Relaxed structures from a DFT study of an ordered alloy with Sn on 1 of 32 Si sites in Si (Fd-3m); neutral Si31Sn cell of symmetry I-43m, in shear on (111) along [11-2]

They can include metastable forms, forms that only their symmetry keeps from distorting, and reference structures, such as a clean host or a free molecule. Many lattices were held, and may come from another functional.

The crystal with its guest (Si31Sn), relaxed in PBEsol with its shear strain held at 28% and its other strains free:
{"group": "Cm", "cell": {"a": 9.151, "b": 15.904, "c": 9.783, "beta": 117.59}, "sites": [["Si", "2a", 0.0005, 0.5, 0.7556], ["Si", "2a", 0.0052, 0.5, 0.0002], ["Si", "2a", 0.2445, 0.5, 0.2438], ["Si", "2a", 0.2473, 0.5, 0.4882], ["Si", "2a", 0.2592, 0, 0.5124], ["Si", "2a", 0.2648, 0, 0.2739], ["Si", "2a", 0.4905, 0.5, 0.7258], ["Si", "4b", 0.0063, 0.2554, 0.0002], ["Si", "4b", 0.1202, 0.3738, 0.4995], ["Si", "4b", 0.1203, 0.1262, 0.5], ["Si", "4b", 0.1294, 0.3741, 0.7482], ["Si", "4b", 0.1304, 0.1264, 0.7492], ["Si", "4b", 0.2427, 0.2502, 0.2503], ["Si", "4b", 0.2576, 0.25, 0.5003], ["Si", "4b", 0.3608, 0.364, 0.9997], ["Si", "4b", 0.3662, 0.1221, 0.9997], ["Si", "4b", 0.3813, 0.3742, 0.2521], ["Si", "4b", 0.3817, 0.1265, 0.2512], ["Si", "4b", 0.4923, 0.2498, 0.7494], ["Sn", "2a", 0.0096, 0, 0.0006]]}

The crystal with its guest (Si31Sn), relaxed in RPBE with the lattice free:
{"group": "I-43m", "cell": {"a": 11.067}, "sites": [["Si", "6b", 0, 0, 0.5], ["Si", "8c", 0.1341, 0.1341, 0.8659], ["Si", "24g", 0.0004, 0.2525, 0.7475], ["Si", "24g", 0.1236, 0.1236, 0.375], ["Sn", "2a", 0, 0, 0]]}

The crystal with its guest (Si31Sn), relaxed in RPBE with its shear strain held at 1.4% and its other strains free:
{"group": "Cm", "cell": {"a": 10.984, "b": 15.67, "c": 9.586, "beta": 124.77}, "sites": [["Si", "2a", 0.0002, 0.5, 0.0002], ["Si", "2a", 0.0012, 0.5, 0.7528], ["Si", "2a", 0.248, 0.5, 0.4949], ["Si", "2a", 0.2483, 0.5, 0.2469], ["Si", "2a", 0.2532, 0, 0.5054], ["Si", "2a", 0.2682, 0, 0.2683], ["Si", "2a", 0.4996, 0.5, 0.7315], ["Si", "4b", 0.1217, 0.3735, 0.7481], ["Si", "4b", 0.1255, 0.1258, 0.4985], ["Si", "4b", 0.1262, 0.126, 0.7472], ["Si", "4b", 0.1269, 0.3742, 0.5012], ["Si", "4b", 0.2491, 0.2493, 0.2513], ["Si", "4b", 0.2503, 0.25, 0.5001], ["Si", "4b", 0.3656, 0.3659, 0.9998], ["Si", "4b", 0.3737, 0.3735, 0.2521], ["Si", "4b", 0.3748, 0.1235, 0.9999], ["Si", "4b", 0.3792, 0.1261, 0.253], ["Si", "4b", 0.4976, 0.2507, 0.7484], ["Si", "4b", 0.4998, 0.2475, 0.0001], ["Sn", "2a", 0.0004, 0, 0.0003]]}

The crystal with its guest (Si31Sn), relaxed in RPBE with its shear strain held at 3.5% and its other strains free:
{"group": "Cm", "cell": {"a": 10.857, "b": 15.704, "c": 9.592, "beta": 124.05}, "sites": [["Si", "2a", 0.0006, 0.5, 0.0004], ["Si", "2a", 0.001, 0.5, 0.7528], ["Si", "2a", 0.2481, 0.5, 0.4948], ["Si", "2a", 0.2481, 0.5, 0.2467], ["Si", "2a", 0.2535, 0, 0.5059], ["Si", "2a", 0.2679, 0, 0.2683], ["Si", "2a", 0.4992, 0.5, 0.7312], ["Si", "4b", 0.0001, 0.2526, 0.0003], ["Si", "4b", 0.1221, 0.3736, 0.7483], ["Si", "4b", 0.1252, 0.1258, 0.4985], ["Si", "4b", 0.1264, 0.126, 0.7474], ["Si", "4b", 0.1265, 0.3742, 0.5009], ["Si", "4b", 0.2488, 0.2494, 0.2512], ["Si", "4b", 0.2506, 0.25, 0.5003], ["Si", "4b", 0.3653, 0.3659, 0.9996], ["Si", "4b", 0.374, 0.3736, 0.2521], ["Si", "4b", 0.3744, 0.1235, 0.9997], ["Si", "4b", 0.3794, 0.1261, 0.2532], ["Si", "4b", 0.4974, 0.2506, 0.7483], ["Sn", "2a", 0.0011, 0, 0.0006]]}

The crystal with its guest (Si31Sn), relaxed in RPBE with its shear strain held at 7% and its other strains free:
{"group": "Cm", "cell": {"a": 10.644, "b": 15.76, "c": 9.614, "beta": 122.92}, "sites": [["Si", "2a", 0.0008, 0.5, 0.7528], ["Si", "2a", 0.0011, 0.5, 0.0006], ["Si", "2a", 0.2477, 0.5, 0.2464], ["Si", "2a", 0.2482, 0.5, 0.4944], ["Si", "2a", 0.2542, 0, 0.5066], ["Si", "2a", 0.2674, 0, 0.2684], ["Si", "2a", 0.4983, 0.5, 0.7308], ["Si", "4b", 0.0006, 0.2528, 0.0004], ["Si", "4b", 0.1227, 0.3736, 0.7486], ["Si", "4b", 0.1248, 0.1258, 0.4984], ["Si", "4b", 0.126, 0.3742, 0.5006], ["Si", "4b", 0.1267, 0.1259, 0.7475], ["Si", "4b", 0.2483, 0.2494, 0.251], ["Si", "4b", 0.2512, 0.25, 0.5006], ["Si", "4b", 0.3648, 0.3658, 0.9994], ["Si", "4b", 0.3737, 0.1234, 0.9995], ["Si", "4b", 0.3745, 0.3736, 0.252], ["Si", "4b", 0.3798, 0.1261, 0.2533], ["Si", "4b", 0.497, 0.2506, 0.7482], ["Sn", "2a", 0.0021, 0, 0.0011]]}

The crystal with its guest (Si31Sn), relaxed in RPBE with its shear strain held at 10.5% and its other strains free:
{"group": "Cm", "cell": {"a": 10.426, "b": 15.817, "c": 9.647, "beta": 121.86}, "sites": [["Si", "2a", 0.0006, 0.5, 0.753], ["Si", "2a", 0.0015, 0.5, 0.0007], ["Si", "2a", 0.2473, 0.5, 0.246], ["Si", "2a", 0.2483, 0.5, 0.494], ["Si", "2a", 0.2548, 0, 0.5073], ["Si", "2a", 0.2671, 0, 0.2688], ["Si", "2a", 0.4975, 0.5, 0.7303], ["Si", "4b", 0.0011, 0.253, 0.0005], ["Si", "4b", 0.1234, 0.3736, 0.7488], ["Si", "4b", 0.1243, 0.1258, 0.4984], ["Si", "4b", 0.1254, 0.3741, 0.5004], ["Si", "4b", 0.1271, 0.1259, 0.7476], ["Si", "4b", 0.2478, 0.2495, 0.2508], ["Si", "4b", 0.2519, 0.25, 0.5007], ["Si", "4b", 0.3643, 0.3658, 0.9992], ["Si", "4b", 0.373, 0.1233, 0.9994], ["Si", "4b", 0.375, 0.3737, 0.2519], ["Si", "4b", 0.3802, 0.1261, 0.2533], ["Si", "4b", 0.4965, 0.2506, 0.7482], ["Sn", "2a", 0.0031, 0, 0.0013]]}

The crystal with its guest (Si31Sn), relaxed in RPBE with its shear strain held at 14% and its other strains free:
{"group": "Cm", "cell": {"a": 10.203, "b": 15.872, "c": 9.69, "beta": 120.87}, "sites": [["Si", "2a", 0.0004, 0.5, 0.7532], ["Si", "2a", 0.002, 0.5, 0.0007], ["Si", "2a", 0.2467, 0.5, 0.2457], ["Si", "2a", 0.2484, 0.5, 0.4935], ["Si", "2a", 0.2555, 0, 0.508], ["Si", "2a", 0.2668, 0, 0.2693], ["Si", "2a", 0.4966, 0.5, 0.7297], ["Si", "4b", 0.0018, 0.2532, 0.0005], ["Si", "4b", 0.1237, 0.1258, 0.4984], ["Si", "4b", 0.1242, 0.3737, 0.749], ["Si", "4b", 0.1247, 0.3741, 0.5002], ["Si", "4b", 0.1276, 0.126, 0.7478], ["Si", "4b", 0.2472, 0.2496, 0.2507], ["Si", "4b", 0.2526, 0.25, 0.5007], ["Si", "4b", 0.3637, 0.3656, 0.9991], ["Si", "4b", 0.3722, 0.1232, 0.9994], ["Si", "4b", 0.3757, 0.3738, 0.2518], ["Si", "4b", 0.3806, 0.1261, 0.2532], ["Si", "4b", 0.4959, 0.2505, 0.7483], ["Sn", "2a", 0.0042, 0, 0.0013]]}

The crystal with its guest (Si31Sn), relaxed in RPBE with its shear strain held at 17.5% and its other strains free:
{"group": "Cm", "cell": {"a": 9.974, "b": 15.93, "c": 9.737, "beta": 119.95}, "sites": [["Si", "2a", 0.0002, 0.5, 0.7536], ["Si", "2a", 0.0025, 0.5, 0.0006], ["Si", "2a", 0.2462, 0.5, 0.2454], ["Si", "2a", 0.2483, 0.5, 0.4927], ["Si", "2a", 0.2563, 0, 0.5087], ["Si", "2a", 0.2665, 0, 0.2699], ["Si", "2a", 0.4956, 0.5, 0.729], ["Si", "4b", 0.0025, 0.2535, 0.0005], ["Si", "4b", 0.1231, 0.1259, 0.4985], ["Si", "4b", 0.1239, 0.374, 0.5002], ["Si", "4b", 0.125, 0.3738, 0.749], ["Si", "4b", 0.1281, 0.126, 0.7481], ["Si", "4b", 0.2464, 0.2497, 0.2506], ["Si", "4b", 0.2535, 0.25, 0.5007], ["Si", "4b", 0.363, 0.3653, 0.9991], ["Si", "4b", 0.3712, 0.1231, 0.9995], ["Si", "4b", 0.3765, 0.3739, 0.2518], ["Si", "4b", 0.381, 0.1262, 0.2531], ["Si", "4b", 0.4952, 0.2504, 0.7483], ["Sn", "2a", 0.0053, 0, 0.0013]]}

The crystal with its guest (Si31Sn), relaxed in RPBE with its shear strain held at 21% and its other strains free:
{"group": "Cm", "cell": {"a": 9.743, "b": 15.979, "c": 9.792, "beta": 119.11}, "sites": [["Si", "2a", 0.0056, 0, 0.272], ["Si", "2a", 0.2338, 0.5, 0.7289], ["Si", "2a", 0.2429, 0.5, 0.4904], ["Si", "2a", 0.2518, 0, 0.5084], ["Si", "2a", 0.2544, 0, 0.755], ["Si", "2a", 0.4969, 0, 0.9995], ["Si", "2a", 0.4999, 0, 0.2459], ["Si", "4b", 0.0055, 0.2497, 0.2515], ["Si", "4b", 0.1187, 0.3737, 0.7473], ["Si", "4b", 0.1225, 0.126, 0.7482], ["Si", "4b", 0.1299, 0.3771, 0.0004], ["Si", "4b", 0.1378, 0.1351, 0.0008], ["Si", "4b", 0.2455, 0.25, 0.4994], ["Si", "4b", 0.2545, 0.2503, 0.7495], ["Si", "4b", 0.3712, 0.3739, 0.2516], ["Si", "4b", 0.3741, 0.1261, 0.2512], ["Si", "4b", 0.377, 0.1261, 0.4999], ["Si", "4b", 0.3776, 0.3741, 0.5012], ["Si", "4b", 0.4965, 0.2461, 0.9995], ["Sn", "2a", 0.4936, 0.5, 0.9989]]}

The crystal with its guest (Si31Sn), relaxed in RPBE with its shear strain held at 24.5% and its other strains free:
{"group": "Cm", "cell": {"a": 9.516, "b": 16.011, "c": 9.853, "beta": 118.31}, "sites": [["Si", "2a", 0.0073, 0, 0.2732], ["Si", "2a", 0.2342, 0.5, 0.7275], ["Si", "2a", 0.2418, 0.5, 0.4893], ["Si", "2a", 0.252, 0, 0.5098], ["Si", "2a", 0.255, 0, 0.7555], ["Si", "2a", 0.4961, 0, 0.9996], ["Si", "2a", 0.4999, 0, 0.2452], ["Si", "4b", 0.0066, 0.2499, 0.2513], ["Si", "4b", 0.1184, 0.3736, 0.7478], ["Si", "4b", 0.121, 0.126, 0.7481], ["Si", "4b", 0.1314, 0.3774, 0.0003], ["Si", "4b", 0.1386, 0.1357, 0.0007], ["Si", "4b", 0.2442, 0.25, 0.4995], ["Si", "4b", 0.2557, 0.2501, 0.7495], ["Si", "4b", 0.3704, 0.3737, 0.2513], ["Si", "4b", 0.3727, 0.1261, 0.2514], ["Si", "4b", 0.3782, 0.1261, 0.5002], ["Si", "4b", 0.3785, 0.374, 0.5007], ["Si", "4b", 0.4952, 0.2455, 0.9996], ["Sn", "2a", 0.4923, 0.5, 0.999]]}

The crystal with its guest (Si31Sn), relaxed in RPBE with its shear strain held at 31.5% and its other strains free:
{"group": "Cm", "cell": {"a": 9.045, "b": 16.138, "c": 9.974, "beta": 116.86}, "sites": [["Si", "2a", 0.0012, 0.5, 0.7565], ["Si", "2a", 0.0058, 0.5, 0.0001], ["Si", "2a", 0.2446, 0.5, 0.2434], ["Si", "2a", 0.2472, 0.5, 0.4866], ["Si", "2a", 0.2607, 0, 0.5136], ["Si", "2a", 0.2648, 0, 0.2761], ["Si", "2a", 0.4886, 0.5, 0.7238], ["Si", "4b", 0.0069, 0.2561, 0.0001], ["Si", "4b", 0.1196, 0.3738, 0.4992], ["Si", "4b", 0.1203, 0.1261, 0.5007], ["Si", "4b", 0.1302, 0.3741, 0.7478], ["Si", "4b", 0.1304, 0.1263, 0.7492], ["Si", "4b", 0.2422, 0.2504, 0.2505], ["Si", "4b", 0.258, 0.25, 0.5001], ["Si", "4b", 0.3601, 0.363, 0.9999], ["Si", "4b", 0.3653, 0.1217, 0.9999], ["Si", "4b", 0.3814, 0.1263, 0.2509], ["Si", "4b", 0.3825, 0.3741, 0.2523], ["Si", "4b", 0.4916, 0.2496, 0.7494], ["Sn", "2a", 0.01, 0, 0.0001]]}

The crystal with its guest (Si31Sn), relaxed in RPBE with its shear strain held at 35% and its other strains free:
{"group": "Cm", "cell": {"a": 8.813, "b": 16.163, "c": 10.017, "beta": 115.93}, "sites": [["Si", "2a", 0.0159, 0, 0.279], ["Si", "2a", 0.2369, 0.5, 0.7212], ["Si", "2a", 0.2371, 0.5, 0.4834], ["Si", "2a", 0.2536, 0, 0.5164], ["Si", "2a", 0.2549, 0, 0.7579], ["Si", "2a", 0.492, 0, 0.9999], ["Si", "2a", 0.4972, 0, 0.2424], ["Si", "4b", 0.0099, 0.251, 0.2505], ["Si", "4b", 0.1134, 0.1258, 0.7467], ["Si", "4b", 0.1195, 0.3737, 0.75], ["Si", "4b", 0.1376, 0.3793, 0.0001], ["Si", "4b", 0.1415, 0.1389, 0.0003], ["Si", "4b", 0.2397, 0.25, 0.4998], ["Si", "4b", 0.2595, 0.2491, 0.7497], ["Si", "4b", 0.3668, 0.1259, 0.2533], ["Si", "4b", 0.3695, 0.3737, 0.2496], ["Si", "4b", 0.3807, 0.3738, 0.4979], ["Si", "4b", 0.3828, 0.1263, 0.5024], ["Si", "4b", 0.4908, 0.2421, 0.9999], ["Sn", "2a", 0.4887, 0.5, 0.9995]]}

The crystal with its guest (Si31Sn), relaxed in RPBE with its shear strain held at 28% and its other strains free:
{"group": "Cm", "cell": {"a": 9.281, "b": 16.077, "c": 9.913, "beta": 117.56}, "sites": [["Si", "2a", 0.0005, 0.5, 0.7555], ["Si", "2a", 0.0046, 0.5, 0.0002], ["Si", "2a", 0.2447, 0.5, 0.2439], ["Si", "2a", 0.2476, 0.5, 0.4885], ["Si", "2a", 0.2591, 0, 0.5119], ["Si", "2a", 0.2655, 0, 0.2742], ["Si", "2a", 0.4909, 0.5, 0.7254], ["Si", "4b", 0.0057, 0.2552, 0.0003], ["Si", "4b", 0.1208, 0.1261, 0.4998], ["Si", "4b", 0.1209, 0.3738, 0.4996], ["Si", "4b", 0.1287, 0.374, 0.7482], ["Si", "4b", 0.13, 0.1263, 0.7489], ["Si", "4b", 0.2433, 0.2501, 0.2505], ["Si", "4b", 0.2569, 0.25, 0.5003], ["Si", "4b", 0.3608, 0.3638, 0.9996], ["Si", "4b", 0.3671, 0.1223, 0.9998], ["Si", "4b", 0.3805, 0.3741, 0.252], ["Si", "4b", 0.3817, 0.1264, 0.2516], ["Si", "4b", 0.4926, 0.2499, 0.7491], ["Sn", "2a", 0.009, 0, 0.0006]]}
